Relaxed surfaces of ZnGe2Fe9 (P4/mmm)

Miller indices refer to the conventional cell with roughly a = 3.6 Å, c = 10.9 Å. A slab's termination, or an adsorbate's site, needn't be the most stable one. Unless it was free, the lattice is the bulk crystal's, which may come from another functional.

A (113) slab (45 Fe, 10 Ge and 5 Zn atoms, net moment 116.2 μB), relaxed in r2SCAN:
60
Lattice="5.1648 0 0 2.5824 13.3328 0 0 0 22.5714" pbc="T T F"
Ge 2.582 4.363 6.821
Zn 5.165 8.823 6.835
Ge 2.582 13.299 6.821
Fe 2.582 0.022 7.11
Fe 5.165 4.385 7.084
Fe 1.27 6.546 7.144
Fe 3.895 6.546 7.144
Fe 3.84 11.066 7.145
Fe 6.489 11.066 7.145
Fe 1.301 2.169 7.152
Fe 3.864 2.169 7.152
Fe 2.582 8.848 7.171
Fe 5.165 7.334 9.147
Fe 3.884 9.549 9.148
Fe 6.446 9.549 9.148
Fe 1.281 0.662 9.168
Fe 3.884 0.662 9.168
Fe 2.582 2.877 9.186
Ge 5.165 2.903 9.216
Fe 1.303 5.091 9.169
Fe 3.862 5.091 9.169
Zn 2.582 7.315 9.204
Fe 2.582 11.806 9.19
Ge 5.165 11.781 9.185
Ge 2.582 1.4 11.308
Fe 5.165 1.367 11.286
Fe 1.285 3.61 11.306
Fe 3.879 3.61 11.306
Fe 2.582 5.83 11.286
Zn 5.165 5.83 11.286
Fe 3.879 8.05 11.265
Fe 6.45 8.05 11.265
Ge 2.582 10.26 11.263
Fe 5.165 10.293 11.285
Fe 3.874 12.496 11.286
Fe 6.456 12.496 11.286
Fe 1.281 2.111 13.423
Fe 3.884 2.111 13.423
Zn 2.582 4.345 13.368
Fe 5.165 4.326 13.425
Fe 1.303 6.569 13.402
Fe 3.862 6.569 13.402
Fe 2.582 8.783 13.386
Ge 5.165 8.757 13.356
Fe 3.884 10.998 13.403
Fe 6.446 10.998 13.403
Ge 2.582 13.212 13.387
Fe 5.165 13.186 13.382
Fe 1.324 0.594 15.426
Fe 3.84 0.594 15.426
Fe 2.582 2.812 15.4
Fe 1.27 5.114 15.427
Fe 3.895 5.114 15.427
Fe 3.864 9.491 15.419
Fe 6.466 9.491 15.419
Fe 5.165 7.275 15.487
Fe 2.582 11.638 15.461
Zn 5.165 2.837 15.736
Ge 5.165 11.694 15.75
Ge 2.582 7.297 15.751

A (001) slab (9 Fe, 2 Ge and 1 Zn atoms, net moment 23.9 μB), relaxed in r2SCAN with the first 4 atoms held:
12
Lattice="3.6521 0 0 0 3.6521 0 0 0 23.1939" pbc="T T F"
Ge 0 0 10.729
Fe 1.826 1.826 10.689
Fe 1.826 0 12.526
Fe 0 1.826 12.526
Ge 0 0 6.995
Fe 1.826 1.826 7.136
Fe 1.826 0 8.898
Fe 0 1.826 8.898
Zn 0 0 14.325
Fe 1.826 1.826 14.334
Fe 1.826 0 16.124
Fe 0 1.826 16.124

A (112) slab (45 Fe, 10 Ge and 5 Zn atoms, net moment 116.3 μB), relaxed in r2SCAN with the first 24 atoms held:
60
Lattice="5.1648 0 0 0 12.0175 0 0 0 25.406" pbc="T T F"
Fe 1.291 3.234 10.568
Fe 3.874 3.234 10.568
Ge 0 1.027 10.947
Fe 2.582 1.063 10.964
Fe 1.291 10.867 11.341
Fe 3.874 10.867 11.341
Fe 0 8.688 11.734
Zn 2.582 8.688 11.734
Fe 1.291 6.509 12.126
Fe 3.874 6.509 12.126
Ge 0 4.331 12.52
Fe 2.582 4.295 12.503
Fe 1.291 2.124 12.899
Fe 3.874 2.124 12.899
Ge 2.582 11.935 13.279
Fe 0 11.971 13.296
Fe 1.291 9.757 13.673
Fe 3.874 9.757 13.673
Zn 0 7.578 14.065
Fe 2.582 7.578 14.065
Fe 1.291 5.399 14.458
Fe 3.874 5.399 14.458
Fe 0 3.185 14.835
Ge 2.582 3.221 14.852
Zn 2.582 10.822 7.048
Fe 0 10.864 7.179
Ge 0 6.48 7.61
Fe 1.302 8.697 7.566
Fe 3.863 8.697 7.566
Fe 2.582 6.542 7.857
Fe 1.28 4.356 8.307
Fe 3.885 4.356 8.307
Ge 2.582 2.164 8.399
Fe 0 2.19 8.646
Fe 1.314 0.005 8.97
Fe 3.851 0.005 8.97
Fe 2.582 9.826 9.427
Zn 0 9.812 9.453
Fe 1.279 7.599 9.78
Fe 3.886 7.599 9.78
Fe 0 5.416 10.172
Ge 2.582 5.446 10.199
Fe 1.279 1.031 15.236
Fe 3.886 1.031 15.236
Ge 0 10.837 15.601
Fe 2.582 10.869 15.637
Fe 1.311 8.678 16.014
Fe 3.854 8.678 16.014
Fe 0 6.445 16.38
Zn 2.582 6.42 16.455
Fe 1.243 4.284 16.771
Fe 3.922 4.284 16.771
Fe 2.582 2.043 17.128
Ge 0 2.13 17.441
Fe 1.302 11.946 17.504
Fe 3.863 11.946 17.504
Fe 0 9.809 17.939
Fe 1.265 7.654 18.189
Fe 3.899 7.654 18.189
Ge 2.582 9.855 18.217

A (100) slab (27 Fe, 6 Ge and 3 Zn atoms, net moment 71.7 μB), relaxed in r2SCAN with the first 12 atoms held:
36
Lattice="3.6521 0 0 0 10.851 0 0 0 23.2702" pbc="T T F"
Zn 0 0 10.722
Fe 1.826 1.799 10.722
Ge 0 3.596 10.722
Fe 1.826 5.425 10.722
Ge 0 7.255 10.722
Fe 1.826 9.052 10.722
Fe 1.826 0 12.548
Fe 0 1.799 12.548
Fe 1.826 3.636 12.548
Fe 0 5.425 12.548
Fe 1.826 7.215 12.548
Fe 0 9.052 12.548
Zn 0 0 7.008
Ge 0 3.625 6.961
Ge 0 7.226 6.961
Fe 1.826 5.425 7.077
Fe 1.826 1.891 7.166
Fe 1.826 8.96 7.166
Fe 1.826 0 8.872
Fe 0 1.821 8.887
Fe 1.826 3.657 8.892
Fe 0 5.425 8.9
Fe 1.826 7.194 8.892
Fe 0 9.03 8.887
Zn 0 0 14.37
Fe 1.826 1.8 14.374
Ge 0 3.602 14.387
Fe 1.826 5.425 14.364
Ge 0 7.249 14.387
Fe 1.826 9.051 14.374
Fe 1.826 0 16.119
Fe 1.826 3.625 16.143
Fe 1.826 7.226 16.143
Fe 0 1.818 16.268
Fe 0 5.425 16.282
Fe 0 9.033 16.268
